Relaxed structures from a DFT study of an N dangling bond (backed by two Al and one Ga) near the interface of SiO2 on the polar faces of Al0.25Ga0.75N

They can include metastable forms and reference structures, such as a clean host or a free molecule. Learned potentials proposed many of the starting structures, and made any amorphous part.

A reaction's end (Al20Ga59H7N75O73Si33, charge +1), relaxed in r2SCAN:
267
Lattice="11.4786 0 0 -0.4415 11.4701 0 0.8757 -0.6175 24.9292" pbc="T T T"
N 2.281 8.83 0.437
N 8.484 7.156 0.475
N 4.605 11.048 0.583
N 9.39 4.128 0.666
N 6.229 4.876 0.735
N 3.282 5.702 0.706
N 0.148 6.429 0.69
N 5.41 7.913 0.684
N 1.857 0.395 0.839
N 1.013 3.368 0.826
N 10.733 9.546 0.838
N 7.777 10.307 0.82
N 10.345 1.08 0.858
N 7.205 1.884 0.858
N 4.114 2.68 0.938
Ga 10.281 7.684 1.241
Ga 4.078 9.281 1.224
Ga 3.721 0.837 1.311
Ga 11.142 4.682 1.333
Ga 8.018 5.382 1.256
Ga 1.908 7.014 1.267
Ga 7.205 8.472 1.318
Al 1.04 10.048 1.289
Ga 6.763 0.077 1.365
Al 0.575 1.63 1.443
Ga 8.992 2.369 1.398
Ga 2.768 3.958 1.418
Al 5.004 6.152 1.377
Ga 5.889 3.155 1.497
Al 9.472 10.823 1.464
N 8.026 5.434 3.234
N 1.962 7.002 3.247
N 10.264 7.707 3.208
N 4.096 9.214 3.215
N 1.089 9.972 3.195
N 6.765 0.071 3.298
N 3.711 0.841 3.275
N 0.603 1.626 3.298
N 8.969 2.385 3.33
N 2.794 3.983 3.348
N 11.159 4.676 3.272
N 4.997 6.204 3.272
N 7.152 8.471 3.252
N 9.432 10.781 3.311
N 5.9 3.192 3.404
Ga 1.935 0.317 3.881
Ga 10.313 1.111 3.946
Ga 4.11 2.642 3.946
Ga 1.019 3.42 3.942
Ga 9.385 4.194 3.924
Al 6.31 4.962 3.924
Al 3.252 5.734 3.908
Ga 0.156 6.466 3.878
Ga 8.508 7.205 3.901
Al 5.412 7.973 3.87
Al 2.372 8.748 3.885
Ga 10.775 9.484 3.875
Ga 7.647 10.258 3.932
Ga 4.558 11.009 3.924
Ga 7.201 1.862 3.969
N 1.93 0.332 5.819
N 6.32 4.964 5.814
N 3.226 5.746 5.806
N 0.18 6.441 5.844
N 8.518 7.236 5.846
N 5.409 8.018 5.776
N 2.398 8.73 5.805
N 10.769 9.503 5.812
N 10.312 1.102 5.867
N 7.187 1.829 5.898
N 4.108 2.64 5.879
N 0.987 3.432 5.869
N 9.436 4.202 5.865
N 7.617 10.299 5.876
N 4.592 11 5.881
Al 1.923 6.974 6.425
Al 6.759 0.079 6.49
Ga 3.692 0.833 6.484
Ga 0.611 1.614 6.481
Ga 8.975 2.389 6.466
Ga 5.892 3.178 6.493
Ga 2.775 3.95 6.459
Al 11.178 4.686 6.456
Ga 8.075 5.452 6.522
Ga 5.005 6.237 6.508
Ga 10.299 7.732 6.467
Ga 7.169 8.494 6.506
Al 4.135 9.245 6.457
Ga 1.052 10.022 6.463
Ga 9.426 10.77 6.46
N 11.182 4.661 8.337
N 1.928 6.954 8.321
N 6.76 0.1 8.382
N 3.671 0.879 8.434
N 0.648 1.57 8.418
N 8.976 2.378 8.379
N 5.864 3.219 8.443
N 2.809 3.912 8.391
N 10.277 7.764 8.409
N 4.177 9.225 8.368
N 1.067 10.087 8.423
N 9.438 10.76 8.39
N 8.036 5.436 8.47
N 5.059 6.239 8.499
N 7.133 8.474 8.465
Al 4.115 2.669 8.949
Ga 0.12 6.456 8.95
Ga 2.379 8.75 8.927
Ga 10.309 1.096 8.985
Ga 7.207 1.902 9.033
Ga 1.031 3.385 9.043
Ga 9.417 4.159 9.027
Ga 3.271 5.678 9.039
Ga 7.658 10.275 9.013
Ga 4.561 11.036 9.034
Al 1.956 0.362 9.054
Al 6.321 4.943 9.14
Ga 8.515 7.233 9.113
Ga 10.778 9.53 9.084
Al 5.422 8.001 9.158
N 4.089 2.721 10.786
N 10.304 1.114 10.887
N 9.436 4.098 10.936
N 0.156 6.483 10.871
N 2.363 8.68 10.863
N 7.697 10.286 10.928
N 1.993 0.384 11.001
N 7.259 1.91 10.98
N 0.997 3.304 10.986
N 3.205 5.716 11.024
N 4.537 11.02 11.02
N 6.32 4.926 11.098
N 8.539 7.238 11.052
N 5.347 8.074 11.149
N 10.83 9.574 11.081
Al 1.876 6.946 11.206
Ga 6.797 0.109 11.532
Ga 3.805 0.995 11.511
Ga 11.202 4.666 11.527
Al 0.555 1.536 11.57
Al 9.024 2.364 11.568
Ga 5.824 3.078 11.588
Ga 1.181 10.047 11.579
Ga 9.437 10.827 11.55
Ga 2.751 3.885 11.664
Ga 8.165 5.403 11.672
Ga 10.333 7.735 11.749
Ga 7.222 8.535 11.697
Al 3.948 9.332 11.663
Ga 4.98 6.209 11.803
O 5.089 1.982 13.043
O 2.697 9.762 13.108
O 11.724 0.956 13.19
H 2.799 3.776 13.183
O 6.952 -0.07 13.302
O 9.317 2.133 13.261
O 11.405 5.13 13.266
H 10.546 7.851 13.262
O 8.708 5.258 13.385
O 7.54 8.91 13.465
O 5.002 6.026 13.629
O 9.101 11.036 13.745
Si 10.307 1.084 13.97
Si 7.517 10.406 14.048
Si 10.1 5.235 14.193
O 3.289 7.7 14.601
Si 5.225 2.279 14.652
Si 3.031 9.285 14.675
O 6.407 3.417 14.781
O 4.423 10.042 14.918
Si 4.156 6.364 14.959
O 3.752 2.726 15.155
O 10.165 4.006 15.236
O 10.119 6.556 15.173
O 3.012 5.241 15.258
O 10.637 1.462 15.507
O 5.63 1.022 15.573
O 6.949 10.481 15.576
O 1.169 3.241 15.69
Si 2.704 3.755 15.826
O 1.913 9.555 15.814
O 7.771 5.603 15.9
Si 5.399 10.922 15.859
Si 11.082 2.957 16.02
Si 7.138 4.087 16.074
O 5.064 6.612 16.323
Si 8.969 6.679 16.282
O 8.659 8.282 16.51
O 10.949 9.672 16.657
O 8.147 3.032 16.772
O 5.934 4.296 17.147
Si 1.002 9.407 17.156
Si 9.494 9.403 17.338
O 2.987 3.786 17.399
O 4.913 10.573 17.356
O 10.643 3.072 17.591
O 8.651 10.761 17.646
Si 5.604 5.797 17.655
O 9.487 6.209 17.747
O 1.107 7.954 17.916
Si 9.09 2.996 18.099
O 1.477 10.551 18.23
O 6.933 6.308 18.493
Si 3.155 4.631 18.741
O 4.396 5.676 18.714
O 9.897 8.902 18.845
Si 5.396 -0.441 18.902
O 8.897 1.614 18.904
Si 8.445 5.818 18.925
Si 8.494 0.062 18.966
O 1.844 5.553 18.977
O 4.519 0.915 19.109
O 8.617 4.207 19.094
O 6.925 -0.065 19.183
Si 1.415 7.08 19.27
Si 1.725 -0.343 19.742
O 3.436 3.466 19.816
O 4.463 9.753 19.8
O 2.129 1.206 19.949
O 2.625 7.827 20.038
Si 3.614 1.884 20.061
Si 9.993 9.872 20.132
O 11.217 10.912 20.156
O 8.916 6.583 20.28
O 11.601 6.907 20.262
O 8.688 10.789 20.275
Si 3.286 9.13 20.725
O 2.151 10.286 20.819
Si 10.224 7.149 21.046
O 10.17 8.786 21.336
O 4.346 1.904 21.5
O 5.801 -0.256 22.069
O 3.66 8.695 22.261
O 10.127 6.465 22.545
Si 5.249 1.157 22.578
H 10.534 9.783 22.672
O 5.353 4.194 23.214
O 1.548 7.306 23.22
O 6.208 8.644 23.186
O 10.168 1.913 23.337
O 11.479 4.26 23.271
O 2.752 4.697 23.325
O 1.545 0.837 23.423
O 6.44 1.93 23.374
O 8.777 4.128 23.371
O 7.399 6.262 23.381
O 4.673 6.615 23.528
O 8.808 8.311 23.521
Si 2.694 8.37 23.546
O 10.273 10.343 23.454
Ga 5.964 10.377 23.535
O 8.18 -0.559 23.553
O 4.125 0.617 23.71
Ga 7.011 3.711 23.722
Ga 1.189 5.562 23.666
Si 8.964 6.701 23.661
O 1.947 9.838 23.652
Si 10.197 3.462 23.781
Si 4.201 5.073 23.833
Si 6.145 7.228 23.838
Ga 11.299 0.657 23.858
Si 2.711 -0.084 24.009
Si 8.754 9.808 24.013
H 1.931 2.763 24.73
H 11.608 8.978 24.746
H 8.031 1.243 24.762
H 5.088 2.105 24.855

A reaction's end (Al20Ga59H7N75O73Si33, charge +1), relaxed in r2SCAN under constraints:
267
Lattice="11.4786 0 0 -0.4415 11.4701 0 0.8757 -0.6175 24.9292" pbc="T T T"
N 8.491 7.17 0.483
N 2.327 8.809 0.469
N 4.619 11.05 0.597
N 9.408 4.153 0.682
N 3.307 5.698 0.728
N 0.17 6.435 0.695
N 5.421 7.913 0.7
N 6.244 4.879 0.751
N 1.882 0.407 0.869
N 10.377 1.142 0.938
N 7.227 1.894 0.875
N 4.133 2.679 0.947
N 1.037 3.383 0.85
N 7.766 10.313 0.862
N 10.766 9.539 1.091
Ga 10.288 7.692 1.214
Ga 4.109 9.286 1.239
Ga 3.744 0.836 1.314
Ga 11.158 4.689 1.342
Ga 8.031 5.399 1.251
Ga 1.933 7.014 1.277
Ga 7.217 8.499 1.313
Al 1.074 10.056 1.256
Ga 6.781 0.079 1.363
Ga 9.012 2.394 1.411
Ga 2.792 3.959 1.429
Al 5.026 6.158 1.388
Al 9.478 10.859 1.409
Al 0.602 1.648 1.461
Ga 5.908 3.158 1.504
N 8.038 5.443 3.244
N 10.279 7.702 3.229
N 4.117 9.219 3.236
N 1.121 9.983 3.212
N 6.774 0.084 3.313
N 3.73 0.85 3.29
N 0.631 1.639 3.327
N 11.176 4.683 3.288
N 5.013 6.21 3.288
N 1.98 7.003 3.263
N 7.164 8.476 3.265
N 9.444 10.8 3.316
N 8.978 2.404 3.356
N 5.913 3.199 3.416
N 2.814 3.989 3.364
Ga 10.79 9.498 3.842
Ga 1.956 0.328 3.881
Ga 10.329 1.129 3.932
Ga 1.039 3.433 3.95
Ga 9.396 4.21 3.928
Al 6.324 4.968 3.926
Al 3.271 5.739 3.914
Ga 0.177 6.471 3.88
Ga 8.513 7.213 3.897
Al 5.43 7.979 3.877
Al 2.394 8.749 3.889
Ga 7.659 10.267 3.917
Ga 4.574 11.015 3.928
Ga 7.213 1.868 3.973
Ga 4.127 2.647 3.951
N 1.942 0.336 5.831
N 6.332 4.97 5.822
N 3.239 5.752 5.817
N 5.421 8.023 5.788
N 2.41 8.735 5.817
N 10.781 9.51 5.805
N 10.323 1.107 5.871
N 7.197 1.836 5.91
N 4.119 2.645 5.891
N 0.999 3.439 5.883
N 9.448 4.211 5.877
N 0.193 6.448 5.856
N 8.531 7.243 5.854
N 7.631 10.306 5.879
N 4.604 11.005 5.894
Al 1.935 6.98 6.427
Al 6.77 0.084 6.49
Ga 3.707 0.837 6.486
Ga 0.623 1.619 6.477
Ga 8.984 2.395 6.46
Ga 5.903 3.184 6.493
Ga 2.788 3.956 6.459
Al 11.189 4.694 6.456
Ga 8.085 5.459 6.519
Ga 5.017 6.244 6.509
Ga 10.313 7.745 6.46
Ga 7.181 8.503 6.501
Al 4.147 9.252 6.461
Ga 1.06 10.024 6.46
Ga 9.441 10.772 6.452
N 11.191 4.668 8.345
N 1.936 6.961 8.33
N 6.769 0.104 8.388
N 3.679 0.884 8.441
N 0.656 1.574 8.423
N 8.985 2.381 8.383
N 5.872 3.224 8.448
N 2.816 3.917 8.396
N 10.286 7.772 8.413
N 4.184 9.23 8.375
N 1.074 10.092 8.429
N 9.448 10.764 8.392
N 8.043 5.444 8.474
N 5.066 6.244 8.505
N 7.143 8.479 8.469
Al 4.123 2.673 8.945
Ga 0.128 6.466 8.946
Ga 2.387 8.759 8.932
Ga 10.316 1.098 8.984
Ga 7.213 1.906 9.03
Ga 1.04 3.39 9.037
Ga 9.423 4.165 9.019
Ga 3.28 5.684 9.036
Ga 7.668 10.281 9.012
Ga 4.567 11.041 9.037
Al 1.966 0.365 9.061
Al 6.324 4.948 9.137
Ga 8.524 7.24 9.106
Ga 10.789 9.538 9.088
Al 5.428 8.007 9.158
N 4.09 2.729 10.782
N 10.306 1.117 10.887
N 9.44 4.101 10.932
N 0.159 6.492 10.872
N 2.368 8.686 10.868
N 7.703 10.289 10.93
N 1.999 0.392 11.009
N 7.26 1.914 10.982
N 0.996 3.307 10.985
N 3.206 5.719 11.024
N 4.538 11.024 11.025
N 6.32 4.93 11.098
N 8.542 7.245 11.052
N 10.838 9.58 11.095
Al 1.882 6.955 11.205
N 5.349 8.079 11.152
Ga 6.798 0.111 11.53
Ga 3.812 1.004 11.531
Ga 11.205 4.672 11.521
Al 0.557 1.535 11.573
Al 9.024 2.365 11.567
Ga 5.824 3.08 11.586
Ga 2.755 3.891 11.648
Ga 1.194 10.057 11.609
Ga 9.438 10.831 11.563
Ga 8.158 5.407 11.658
Ga 10.336 7.741 11.738
Ga 7.22 8.542 11.698
Al 3.95 9.339 11.667
Ga 4.979 6.216 11.805
O 5.056 1.965 13.029
O 2.65 9.784 13.111
O 11.718 0.946 13.189
H 2.782 3.769 13.172
O 6.954 -0.061 13.299
O 9.319 2.133 13.257
O 11.398 5.138 13.258
H 10.525 7.849 13.262
O 8.704 5.23 13.367
O 7.532 8.914 13.465
O 4.984 6.024 13.626
O 9.092 11.034 13.747
Si 10.302 1.08 13.973
Si 7.504 10.409 14.056
Si 10.095 5.23 14.189
Si 5.196 2.275 14.641
O 3.255 7.702 14.555
O 6.38 3.412 14.741
Si 2.998 9.287 14.676
Si 4.118 6.368 14.944
O 4.402 10.035 14.884
O 3.728 2.734 15.143
O 10.091 6.562 15.147
O 10.159 4.005 15.227
O 2.974 5.241 15.228
O 10.625 1.459 15.507
O 5.599 1.018 15.557
O 6.914 10.477 15.573
O 1.15 3.236 15.685
Si 2.68 3.761 15.825
O 7.742 5.609 15.849
O 1.911 9.544 15.842
Si 5.362 10.916 15.849
Si 11.066 2.955 16.023
Si 7.109 4.094 16.035
O 5.009 6.62 16.313
Si 8.937 6.683 16.263
O 8.648 8.283 16.498
O 10.942 9.656 16.646
O 8.121 3.035 16.721
O 5.897 4.301 17.097
Si 0.983 9.393 17.183
Si 9.487 9.403 17.34
O 4.844 10.569 17.331
O 2.958 3.809 17.393
O 10.608 3.074 17.582
Si 5.563 5.794 17.634
O 8.635 10.761 17.61
O 9.452 6.18 17.714
O 1.087 7.935 17.928
Si 9.045 2.984 18.065
O 1.442 10.533 18.263
O 6.901 6.307 18.444
O 4.376 5.662 18.712
Si 3.126 4.627 18.756
O 9.878 8.919 18.843
Si 5.358 -0.448 18.883
Si 8.468 0.048 18.934
O 8.852 1.604 18.859
Si 8.403 5.796 18.892
O 1.824 5.551 19.013
O 6.894 -0.081 19.122
O 4.486 0.907 19.108
O 8.547 4.184 19.051
Si 1.376 7.077 19.303
Si 1.683 -0.36 19.782
O 3.408 3.447 19.812
O 4.436 9.743 19.777
O 2.091 1.195 19.96
Si 3.579 1.865 20.073
O 2.583 7.836 20.065
O 8.866 6.528 20.249
Si 9.942 9.85 20.18
O 11.189 10.868 20.205
O 11.551 6.904 20.273
O 8.65 10.8 20.25
Si 3.271 9.138 20.73
O 2.152 10.303 20.85
Si 10.147 7.132 21.034
O 10.009 8.727 21.324
O 4.32 1.883 21.508
O 5.828 -0.253 22.056
O 3.695 8.732 22.256
O 10.046 6.432 22.525
Si 5.24 1.14 22.58
O 5.389 4.208 23.212
O 1.778 7.169 23.164
O 6.139 8.629 23.189
O 11.48 4.273 23.267
O 6.416 1.926 23.384
O 10.208 1.911 23.377
O 8.783 4.088 23.379
O 2.787 4.574 23.381
O 7.387 6.245 23.406
O 1.561 0.816 23.472
O 4.656 6.602 23.549
Ga 6 10.371 23.525
O 8.185 -0.56 23.582
Si 2.793 8.332 23.563
O 8.713 8.332 23.569
H 11.143 8.627 23.555
O 4.141 0.572 23.715
Ga 7.031 3.701 23.729
Ga 1.248 5.496 23.679
Si 8.943 6.744 23.668
H 11.554 8.014 23.707
O 2.005 9.777 23.75
O 10.315 10.365 23.704
Si 10.213 3.457 23.791
Ga 11.297 0.604 23.883
Si 4.221 5.046 23.855
Si 6.139 7.221 23.852
Si 2.72 -0.115 24.033
Si 8.832 9.852 24.025
H 8.067 1.241 24.779
H 1.957 2.762 24.754
H 5.112 2.101 24.862

A reaction's end (Al20Ga59H7N75O73Si33, charge +1), relaxed in r2SCAN:
267
Lattice="11.4786 0 0 -0.4415 11.4701 0 0.8757 -0.6175 24.9292" pbc="T T T"
N 2.273 8.824 0.419
N 8.474 7.164 0.492
N 4.606 11.055 0.581
N 9.386 4.148 0.668
N 6.22 4.881 0.736
N 3.273 5.703 0.701
N 0.141 6.449 0.67
N 5.404 7.919 0.685
N 1.013 3.386 0.839
N 10.738 9.553 0.835
N 7.768 10.313 0.838
N 1.857 0.402 0.851
N 10.355 1.121 0.924
N 7.208 1.894 0.863
N 4.115 2.683 0.944
Ga 10.257 7.71 1.241
Ga 4.103 9.296 1.232
Ga 3.726 0.838 1.315
Ga 8.009 5.392 1.26
Ga 1.912 7.006 1.279
Ga 7.203 8.507 1.317
Al 1.025 10.064 1.294
Ga 6.779 0.077 1.359
Ga 8.995 2.38 1.41
Ga 2.771 3.955 1.426
Ga 11.127 4.68 1.353
Al 5.004 6.159 1.378
Al 9.464 10.847 1.445
Al 0.572 1.644 1.462
Ga 5.892 3.157 1.5
N 8.02 5.442 3.239
N 1.956 7.008 3.242
N 10.262 7.713 3.204
N 4.09 9.22 3.215
N 1.088 9.976 3.194
N 6.761 0.082 3.301
N 3.71 0.848 3.28
N 0.612 1.638 3.318
N 8.962 2.4 3.346
N 11.156 4.689 3.279
N 4.99 6.211 3.272
N 7.145 8.478 3.257
N 9.43 10.788 3.311
N 5.895 3.2 3.408
N 2.792 3.992 3.352
Ga 1.936 0.325 3.888
Ga 10.31 1.118 3.94
Ga 9.375 4.203 3.934
Al 6.304 4.968 3.927
Al 3.25 5.74 3.913
Ga 0.147 6.478 3.888
Ga 8.499 7.215 3.9
Al 5.411 7.98 3.873
Al 2.368 8.757 3.888
Ga 10.767 9.497 3.872
Ga 7.647 10.268 3.928
Ga 4.56 11.019 3.926
Ga 7.197 1.869 3.974
Ga 4.109 2.648 3.951
Ga 1.018 3.429 3.953
N 1.926 0.336 5.824
N 6.313 4.971 5.817
N 3.22 5.754 5.809
N 0.175 6.449 5.848
N 8.513 7.243 5.846
N 5.402 8.024 5.779
N 2.393 8.735 5.806
N 10.765 9.508 5.812
N 10.308 1.109 5.867
N 7.18 1.836 5.904
N 4.102 2.647 5.884
N 0.983 3.442 5.877
N 9.432 4.212 5.872
N 7.612 10.306 5.877
N 4.587 11.005 5.885
Al 1.917 6.981 6.43
Al 6.754 0.085 6.492
Ga 3.688 0.838 6.488
Ga 0.605 1.619 6.482
Ga 8.97 2.395 6.467
Ga 5.886 3.184 6.497
Ga 2.77 3.957 6.464
Al 11.172 4.694 6.463
Ga 8.068 5.46 6.525
Ga 4.999 6.244 6.512
Ga 10.292 7.741 6.47
Ga 7.164 8.503 6.505
Al 4.13 9.252 6.46
Ga 1.046 10.027 6.465
Ga 9.421 10.777 6.459
N 11.176 4.667 8.343
N 1.921 6.96 8.326
N 6.752 0.105 8.385
N 3.664 0.884 8.438
N 0.643 1.576 8.42
N 8.97 2.383 8.382
N 5.857 3.225 8.447
N 2.803 3.918 8.395
N 10.271 7.769 8.411
N 4.169 9.23 8.371
N 1.06 10.091 8.426
N 9.432 10.765 8.39
N 8.028 5.442 8.473
N 5.051 6.244 8.502
N 7.126 8.479 8.466
Ga 2.372 8.756 8.932
Ga 10.302 1.1 8.985
Ga 7.2 1.907 9.034
Al 4.109 2.675 8.951
Ga 1.024 3.39 9.046
Ga 9.409 4.164 9.03
Ga 3.265 5.684 9.043
Ga 0.112 6.462 8.954
Ga 7.652 10.28 9.012
Ga 4.553 11.041 9.038
Al 1.95 0.367 9.057
Al 6.313 4.949 9.142
Ga 8.508 7.239 9.114
Ga 10.771 9.536 9.087
Al 5.414 8.007 9.16
N 4.08 2.726 10.787
N 10.296 1.118 10.887
N 9.428 4.102 10.94
N 0.148 6.488 10.875
N 2.354 8.684 10.867
N 7.688 10.289 10.928
N 1.986 0.388 11.004
N 7.25 1.914 10.982
N 0.988 3.308 10.989
N 3.196 5.72 11.028
N 4.527 11.023 11.025
N 6.312 4.931 11.1
N 8.531 7.242 11.052
N 10.822 9.577 11.083
Al 1.868 6.951 11.209
N 5.338 8.079 11.15
Ga 6.789 0.112 11.531
Ga 3.797 1.001 11.515
Ga 11.194 4.67 11.529
Ga 9.428 10.83 11.548
Al 0.546 1.539 11.569
Al 9.015 2.367 11.567
Ga 5.815 3.082 11.587
Ga 1.172 10.052 11.587
Ga 2.743 3.889 11.666
Ga 8.156 5.407 11.672
Ga 7.214 8.538 11.695
Al 3.938 9.335 11.668
Ga 4.972 6.214 11.804
Ga 10.324 7.739 11.752
O 5.071 1.982 13.041
O 2.668 9.757 13.118
O 11.715 0.955 13.188
H 2.792 3.778 13.184
O 6.944 -0.07 13.302
O 9.306 2.129 13.26
O 11.396 5.136 13.267
H 10.536 7.855 13.265
O 8.697 5.269 13.387
O 7.53 8.908 13.463
O 4.993 6.033 13.63
O 9.093 11.032 13.74
Si 10.297 1.08 13.966
Si 7.509 10.404 14.044
Si 10.09 5.237 14.193
Si 5.21 2.281 14.649
O 3.282 7.703 14.614
Si 3.013 9.285 14.685
O 6.387 3.424 14.771
O 4.403 10.053 14.907
Si 4.147 6.364 14.96
O 3.74 2.724 15.163
O 10.15 3.998 15.224
O 10.113 6.548 15.185
O 3.001 5.241 15.25
O 10.627 1.454 15.504
O 5.626 1.028 15.568
O 6.937 10.477 15.57
O 1.155 3.239 15.673
Si 2.686 3.756 15.818
O 1.909 9.543 15.844
Si 5.39 10.926 15.845
O 7.763 5.589 15.91
Si 11.07 2.953 16.008
Si 7.126 4.075 16.07
O 5.054 6.599 16.327
Si 8.961 6.666 16.293
O 8.649 8.264 16.531
O 8.132 3.003 16.747
O 10.936 9.653 16.666
O 5.924 4.279 17.149
Si 0.983 9.406 17.178
O 4.9 10.577 17.34
O 2.948 3.799 17.395
Si 9.483 9.388 17.362
O 10.631 3.069 17.578
O 8.626 10.74 17.644
Si 5.592 5.78 17.656
O 9.479 6.185 17.757
O 1.089 7.952 17.956
Si 9.076 2.967 18.075
O 1.451 10.545 18.256
O 6.92 6.287 18.499
Si 3.133 4.625 18.744
O 4.377 5.668 18.713
Si 5.387 -0.437 18.883
O 8.901 1.591 18.885
Si 8.428 5.775 18.92
O 9.892 8.905 18.866
Si 8.485 0.046 18.966
O 1.827 5.554 19.011
O 4.485 0.898 19.106
O 8.579 4.165 19.068
O 6.909 -0.052 19.175
Si 1.391 7.076 19.299
Si 1.694 -0.351 19.772
O 3.412 3.453 19.81
O 4.469 9.73 19.761
O 2.097 1.202 19.964
Si 3.587 1.871 20.064
O 2.583 7.82 20.115
Si 9.959 9.843 20.196
O 11.211 10.856 20.215
O 8.918 6.482 20.293
O 8.667 10.788 20.28
O 11.631 6.911 20.383
Si 3.302 9.15 20.708
O 2.181 10.305 20.827
Si 10.171 7.126 21.072
O 10.039 8.717 21.34
O 4.335 1.898 21.493
O 5.777 -0.265 22.081
H 1.464 7.375 22.149
O 3.69 8.687 22.235
Si 5.234 1.154 22.581
O 10.119 6.46 22.589
O 1.624 7.305 23.112
O 5.345 4.208 23.207
O 11.458 4.2 23.223
O 6.14 8.643 23.171
O 2.753 4.742 23.282
O 6.423 1.933 23.369
O 10.149 1.876 23.384
O 8.762 4.095 23.365
O 7.385 6.249 23.391
O 1.524 0.864 23.479
O 4.653 6.633 23.538
Ga 6.027 10.387 23.525
O 8.213 -0.563 23.554
O 8.719 8.317 23.565
Si 2.824 8.442 23.581
O 2.01 9.852 23.644
O 10.341 10.32 23.617
O 4.111 0.65 23.72
Ga 7.002 3.707 23.722
Ga 1.157 5.432 23.726
Si 8.943 6.733 23.686
Si 10.17 3.422 23.785
Si 4.201 5.084 23.835
Si 6.145 7.238 23.84
Ga 11.259 0.572 23.876
Si 2.701 -0.052 24.024
Si 8.86 9.844 23.997
H 1.913 2.727 24.744
H 11.534 9.058 24.748
H 8.053 1.246 24.767
H 5.088 2.104 24.86
